Relaxed surfaces of NiIrGe2 (Pmn21)

Miller indices refer to the conventional cell with roughly a = 3.5 Å, b = 5.5 Å, c = 6.0 Å. A slab's termination, or an adsorbate's site, needn't be the most stable one. Unless it was free, the lattice is the bulk crystal's, which may come from another functional.

A (111) slab (16 Ge, 8 Ir and 8 Ni atoms), relaxed in r2SCAN with the first 14 atoms held:
32
Lattice="6.4307 0 0 2.0002 6.7883 0 0 0 24.7676" pbc="T T F"
Ge 4.372 1.834 10.66
Ni 2.535 0.245 10.915
Ge 5.919 5.067 10.99
Ge 2.193 6.16 11.142
Ir 3.554 4.178 11.192
Ge 1.667 2.627 11.429
Ni 5.757 2.985 12.257
Ir 4.737 0.141 12.511
Ge 2.372 0.528 13.336
Ni 2.535 5.728 13.591
Ge 3.919 3.761 13.666
Ge 6.624 4.855 13.818
Ir 1.554 2.873 13.868
Ge 6.098 1.321 14.104
Ir 2.015 2.745 7.546
Ge 6.143 3.183 7.956
Ge 2.24 0.584 8.351
Ni 4.446 1.539 8.37
Ge 7.826 6.333 8.387
Ir 5.595 5.481 8.595
Ge 3.631 3.996 8.685
Ni 1.315 4.276 9.645
Ir 6.811 1.401 9.727
Ni 3.736 1.683 14.961
Ir 4.741 5.629 15.196
Ge 2.405 5.978 16.066
Ni 6.972 4.558 16.183
Ir 6.175 1.64 16.434
Ge 4.62 3.486 16.429
Ge 2.032 2.849 16.491
Ge 4.336 0.038 16.797
Ni 2.09 0.623 16.92
